Relaxed structures: Fm-3m LaTe(100) on Pm-3m CsPbCl3(100)

8 cells of LaTe(100) on 5 of CsPbCl3(100), with [010] along [012]; the film is strained by −2.7% and −2.7% in the plane and +0.8% along its normal. The learned potential PET-MAD placed the film on the substrate, for up to three pairs of terminations. DFT then relaxed up to 6 Å on each side of the interface, with the rest of the substrate held and the rest of the film rigid, and the same atoms of each slab alone.

The interface (60 Cl, 20 Cs, 32 La, 20 Pb and 32 Te atoms), relaxed in r2SCAN+rVV10:
164
Lattice="5.6251 11.2503 0 -11.2503 5.6251 0 0 0 46.08" pbc="T T F"
Cl -2.85 2.801 6.657
Cl -8.475 8.427 6.657
Cl -2.85 8.427 6.657
Cl 2.775 8.427 6.657
Cl -2.85 14.052 6.657
Cs -5.633 5.624 7.201
Cs -0.008 5.624 7.201
Cs -5.633 11.249 7.201
Cs -0.008 11.249 7.201
Cs 5.617 11.249 7.201
Pb -2.825 2.815 9.427
Pb -8.45 8.44 9.427
Pb -2.825 8.44 9.427
Pb 2.801 8.44 9.427
Pb -2.825 14.065 9.427
Cl -0.009 2.798 9.565
Cl -8.457 5.627 9.561
Cl -2.832 5.626 9.561
Cl 2.793 5.627 9.561
Cl -5.634 8.424 9.565
Cl -0.009 8.424 9.565
Cl -2.832 11.252 9.561
Cl 2.793 11.252 9.561
Cl -5.634 14.049 9.565
Cl -0.009 14.049 9.565
Cs 0 0 12.352
Cl -2.813 2.813 12.352
Cs -5.625 5.625 12.352
Cs 0 5.625 12.352
Cl -8.438 8.438 12.352
Cl -2.813 8.438 12.352
Cl 2.813 8.438 12.352
Cs -5.625 11.25 12.352
Cs 0 11.25 12.352
Cl -2.813 14.063 12.352
Cl -5.625 2.813 15.165
Pb -2.813 2.813 15.165
Cl 0 2.813 15.165
Cl -8.438 5.625 15.165
Cl -2.813 5.625 15.165
Cl 2.813 5.625 15.165
Pb -8.438 8.438 15.165
Cl -5.625 8.438 15.165
Pb -2.813 8.438 15.165
Cl 0 8.438 15.165
Pb 2.813 8.438 15.165
Cl -2.813 11.25 15.165
Cl 2.813 11.25 15.165
Cl -5.625 14.063 15.165
Pb -2.813 14.063 15.165
Cs 0 0 17.977
Cl -2.813 2.813 17.977
Cs -5.625 5.625 17.977
Cs 0 5.625 17.977
Cl -8.438 8.438 17.977
Cl -2.813 8.438 17.977
Cl 2.813 8.438 17.977
Cs -5.625 11.25 17.977
Cs 0 11.25 17.977
Cl -2.813 14.063 17.977
Cl -5.625 2.813 20.79
Pb -2.813 2.813 20.79
Cl 0 2.813 20.79
Cl -8.438 5.625 20.79
Cl -2.813 5.625 20.79
Cl 2.813 5.625 20.79
Pb -8.438 8.438 20.79
Cl -5.625 8.438 20.79
Pb -2.813 8.438 20.79
Cl 0 8.438 20.79
Pb 2.813 8.438 20.79
Cl -2.813 11.25 20.79
Cl 2.813 11.25 20.79
Cl -5.625 14.063 20.79
Pb -2.813 14.063 20.79
Cs 0.012 5.495 23.218
Cs -5.773 5.61 23.231
Cs 0.119 11.232 23.217
Cs -5.602 11.388 23.229
Cl -2.371 2.923 23.616
Cl -8.347 7.993 23.611
Cl -2.804 8.477 23.622
Cl 2.704 8.853 23.614
Cl -3.225 13.976 23.608
Cs -5.611 16.864 24.219
Cl -8.42 11.229 25.216
Cl 0.013 14.04 25.22
Pb -3.146 3.35 26.402
Pb 2.271 8.069 26.408
Pb -2.796 8.42 26.415
Pb -7.861 8.759 26.405
Pb -2.457 13.481 26.414
Cl 0.711 2.674 26.69
Cl -8.534 4.914 26.687
Cl -4.446 6.068 26.653
Cl -0.445 6.765 26.654
Cl -5.145 10.067 26.656
Cl -1.144 10.768 26.657
Cl 2.949 11.925 26.688
Cl -6.3 14.155 26.686
Te -8.419 11.229 29.024
Te 0.026 14.042 29.026
Te -1.522 4.162 29.352
Te -7.046 7.143 29.354
Te 1.46 9.687 29.352
Te -4.066 12.667 29.357
La 1.332 2.87 29.538
La -8.335 4.288 29.535
La 2.755 12.538 29.542
La -6.917 13.961 29.54
La -4.327 5.599 29.583
La 0.024 6.88 29.582
Te -2.793 8.418 29.576
La -5.614 9.95 29.582
La -1.257 11.237 29.58
Te -5.603 16.852 29.562
La -8.418 11.228 32.333
La 0.022 14.04 32.334
La -1.371 4.206 32.609
La -7.002 6.994 32.609
La 1.418 9.837 32.608
La -4.214 12.625 32.611
Te -2.8 1.403 32.833
Te -4.195 5.578 32.846
Te 0.045 7.013 32.846
Te -9.804 8.424 32.831
La -2.792 8.415 32.797
Te -5.63 9.818 32.847
Te -1.39 11.253 32.846
Te -7.031 14.032 32.832
Te -2.783 15.427 32.83
La -5.604 16.852 32.777
Te -1.386 4.197 35.934
Te -7.011 7.01 35.934
Te -2.792 8.416 35.934
Te 1.427 9.823 35.934
Te -8.417 11.229 35.934
Te -4.199 12.635 35.934
Te 0.02 14.041 35.934
Te -5.605 16.854 35.934
La -4.197 5.603 36.138
La 0.021 7.009 36.138
La -9.823 8.415 36.138
La -5.604 9.821 36.138
La -1.385 11.228 36.138
La 2.834 12.634 36.138
La -7.01 14.04 36.138
La -2.791 15.447 36.138
La -1.382 4.203 39.033
La -7.007 7.015 39.033
La -2.789 8.422 39.033
La 1.43 9.828 39.033
La -8.414 11.234 39.033
La -4.195 12.64 39.033
La 0.024 14.047 39.033
La -5.601 16.859 39.033
Te -4.195 5.608 39.508
Te 0.024 7.015 39.508
Te -9.82 8.421 39.508
Te -5.602 9.827 39.508
Te -1.383 11.233 39.508
Te 2.836 12.64 39.508
Te -7.008 14.046 39.508
Te -2.789 15.452 39.508

The strained slab of Fm-3m LaTe(100) alone (32 La and 32 Te atoms), relaxed in r2SCAN+rVV10:
64
Lattice="5.6251 11.2503 0 -11.2503 5.6251 0 0 0 24" pbc="T T F"
Te -1.393 4.194 6.763
Te -7.018 7.006 6.765
Te -2.8 8.413 6.764
Te 1.42 9.819 6.765
Te -8.425 11.226 6.764
Te -4.206 12.632 6.763
Te 0.013 14.038 6.764
Te -5.612 16.851 6.764
La -4.205 5.601 7.333
La 0.013 7.006 7.333
La -9.831 8.413 7.333
La -5.612 9.819 7.333
La -1.393 11.226 7.333
La 2.826 12.632 7.333
La -7.018 14.038 7.333
La -2.8 15.444 7.333
La -1.393 4.194 10.093
La -7.018 7.007 10.095
La -2.799 8.412 10.094
La 1.419 9.819 10.095
La -8.424 11.225 10.094
La -4.206 12.632 10.093
La 0.013 14.037 10.094
La -5.612 16.85 10.094
Te -4.206 5.6 10.507
Te 0.014 7.006 10.507
Te -9.831 8.412 10.507
Te -5.611 9.819 10.507
Te -1.393 11.225 10.507
Te 2.826 12.632 10.507
Te -7.018 14.038 10.507
Te -2.799 15.444 10.507
Te -1.395 4.193 13.534
Te -7.02 7.006 13.534
Te -2.801 8.412 13.534
Te 1.418 9.819 13.534
Te -8.426 11.225 13.534
Te -4.207 12.631 13.534
Te 0.012 14.037 13.534
Te -5.614 16.85 13.534
La -4.206 5.598 13.738
La 0.013 7.005 13.738
La -9.831 8.411 13.738
La -5.613 9.817 13.738
La -1.394 11.223 13.738
La 2.825 12.63 13.738
La -7.019 14.036 13.738
La -2.8 15.442 13.738
La -1.391 4.199 16.633
La -7.016 7.011 16.633
La -2.797 8.417 16.633
La 1.422 9.824 16.633
La -8.422 11.23 16.633
La -4.204 12.636 16.633
La 0.015 14.043 16.633
La -5.61 16.855 16.633
Te -4.204 5.604 17.108
Te 0.015 7.01 17.108
Te -9.829 8.417 17.108
Te -5.61 9.823 17.108
Te -1.391 11.229 17.108
Te 2.827 12.636 17.108
Te -7.017 14.042 17.108
Te -2.798 15.448 17.108

The interface (60 Cl, 20 Cs, 32 La, 20 Pb and 32 Te atoms), relaxed in r2SCAN+rVV10:
164
Lattice="5.6251 11.2503 0 -11.2503 5.6251 0 0 0 46.08" pbc="T T F"
Pb -2.824 2.806 6.793
Pb -8.449 8.431 6.793
Pb -2.824 8.431 6.793
Pb 2.801 8.431 6.793
Pb -2.824 14.056 6.793
Cl -0.003 2.8 7.187
Cl -8.445 5.62 7.187
Cl -2.82 5.62 7.187
Cl 2.805 5.62 7.187
Cl -5.628 8.426 7.187
Cl -0.003 8.426 7.187
Cl -2.82 11.245 7.187
Cl 2.805 11.245 7.187
Cl -5.628 14.051 7.187
Cl -0.003 14.051 7.187
Cl -2.815 2.803 9.468
Cs -5.627 5.618 9.515
Cs -0.002 5.618 9.515
Cl -8.44 8.428 9.468
Cl -2.815 8.428 9.468
Cl 2.81 8.428 9.468
Cs -5.627 11.243 9.515
Cs -0.002 11.243 9.515
Cl -2.815 14.053 9.468
Cs -5.627 16.868 9.515
Cl -5.625 2.813 12.339
Pb -2.813 2.813 12.339
Cl 0 2.813 12.339
Cl -8.438 5.625 12.339
Cl -2.813 5.625 12.339
Cl 2.813 5.625 12.339
Pb -8.438 8.438 12.339
Cl -5.625 8.438 12.339
Pb -2.813 8.438 12.339
Cl 0 8.438 12.339
Pb 2.813 8.438 12.339
Cl -2.813 11.25 12.339
Cl 2.813 11.25 12.339
Cl -5.625 14.063 12.339
Pb -2.813 14.063 12.339
Cs 0 0 15.152
Cl -2.813 2.813 15.152
Cs -5.625 5.625 15.152
Cs 0 5.625 15.152
Cl -8.438 8.438 15.152
Cl -2.813 8.438 15.152
Cl 2.813 8.438 15.152
Cs -5.625 11.25 15.152
Cs 0 11.25 15.152
Cl -2.813 14.063 15.152
Cl -5.625 2.813 17.964
Pb -2.813 2.813 17.964
Cl 0 2.813 17.964
Cl -8.438 5.625 17.964
Cl -2.813 5.625 17.964
Cl 2.813 5.625 17.964
Pb -8.438 8.438 17.964
Cl -5.625 8.438 17.964
Pb -2.813 8.438 17.964
Cl 0 8.438 17.964
Pb 2.813 8.438 17.964
Cl -2.813 11.25 17.964
Cl 2.813 11.25 17.964
Cl -5.625 14.063 17.964
Pb -2.813 14.063 17.964
Cs 0 0 20.777
Cl -2.813 2.813 20.777
Cs -5.625 5.625 20.777
Cs 0 5.625 20.777
Cl -8.438 8.438 20.777
Cl -2.813 8.438 20.777
Cl 2.813 8.438 20.777
Cs -5.625 11.25 20.777
Cs 0 11.25 20.777
Cl -2.813 14.063 20.777
Cl -8.485 5.632 23.017
Cl 2.804 11.26 23.036
Cl -5.632 2.856 23.081
Cl 0.023 8.352 23.143
Cl -2.787 11.273 23.178
Cl -5.632 13.996 23.345
Cl -0.002 2.975 23.436
Cl -2.858 5.64 23.39
Pb -2.799 14.075 23.542
Pb -2.862 2.833 23.566
Cl -5.615 8.443 23.604
Pb -2.729 8.479 23.597
Pb 2.796 8.5 23.616
Pb -8.453 8.337 23.686
Cl -8.383 11.244 23.847
Cs 5.418 11.253 25.417
Cs 0.109 11.446 25.437
Cs -5.805 5.39 25.544
Cs -0.172 5.78 25.749
Cs -5.277 11.351 25.679
Cl -3.592 3.015 26.404
Cl -8.681 6.898 26.407
Cl -1.719 8.787 26.393
Cl 2.777 9.604 26.397
Cl -2.506 13.434 26.402
Te -5.275 14.666 28.916
Te -1.005 1.812 28.953
Te -2.521 6.059 29.013
Te 1.604 7.438 29.112
Te -3.988 10.432 29.104
Te 0.271 11.697 29.144
Te -6.588 4.743 29.153
Te -8.044 9.113 29.168
La -3.812 3.213 29.403
La -9.358 6.242 29.357
La -1.218 8.904 29.37
La 3.084 10.249 29.363
La -2.5 13.225 29.37
La -5.277 7.591 29.646
La 0.28 4.632 29.679
La -6.735 11.916 29.688
La -1.07 1.935 32.286
La -2.492 6.116 32.339
La -5.325 14.57 32.267
La -6.686 4.756 32.421
La 1.743 7.547 32.405
La -8.111 8.955 32.445
La -3.913 10.376 32.389
La 0.319 11.76 32.421
Te -9.531 6.12 32.646
Te -3.891 3.31 32.69
Te -1.094 8.943 32.662
Te 3.142 10.38 32.652
Te -2.494 13.195 32.663
Te 0.321 4.74 32.799
Te -5.28 7.556 32.783
Te -6.707 11.773 32.812
Te -1.083 1.924 35.775
Te -6.708 4.736 35.775
Te -2.489 6.143 35.775
Te 1.73 7.549 35.775
Te -8.114 8.955 35.775
Te -3.896 10.361 35.775
Te 0.323 11.768 35.775
Te -5.302 14.58 35.775
La -3.895 3.329 35.979
La 0.324 4.735 35.979
La -9.52 6.141 35.979
La -5.301 7.548 35.979
La -1.082 8.954 35.979
La 3.137 10.36 35.979
La -6.707 11.767 35.979
La -2.488 13.173 35.979
La -1.079 1.929 38.874
La -6.704 4.742 38.874
La -2.486 6.148 38.874
La 1.733 7.554 38.874
La -8.111 8.96 38.874
La -3.892 10.367 38.874
La 0.327 11.773 38.874
La -5.298 14.586 38.874
Te -3.892 3.334 39.349
Te 0.326 4.741 39.349
Te -9.518 6.147 39.349
Te -5.299 7.553 39.349
Te -1.08 8.96 39.349
Te 3.139 10.366 39.349
Te -6.705 11.772 39.349
Te -2.486 13.178 39.349
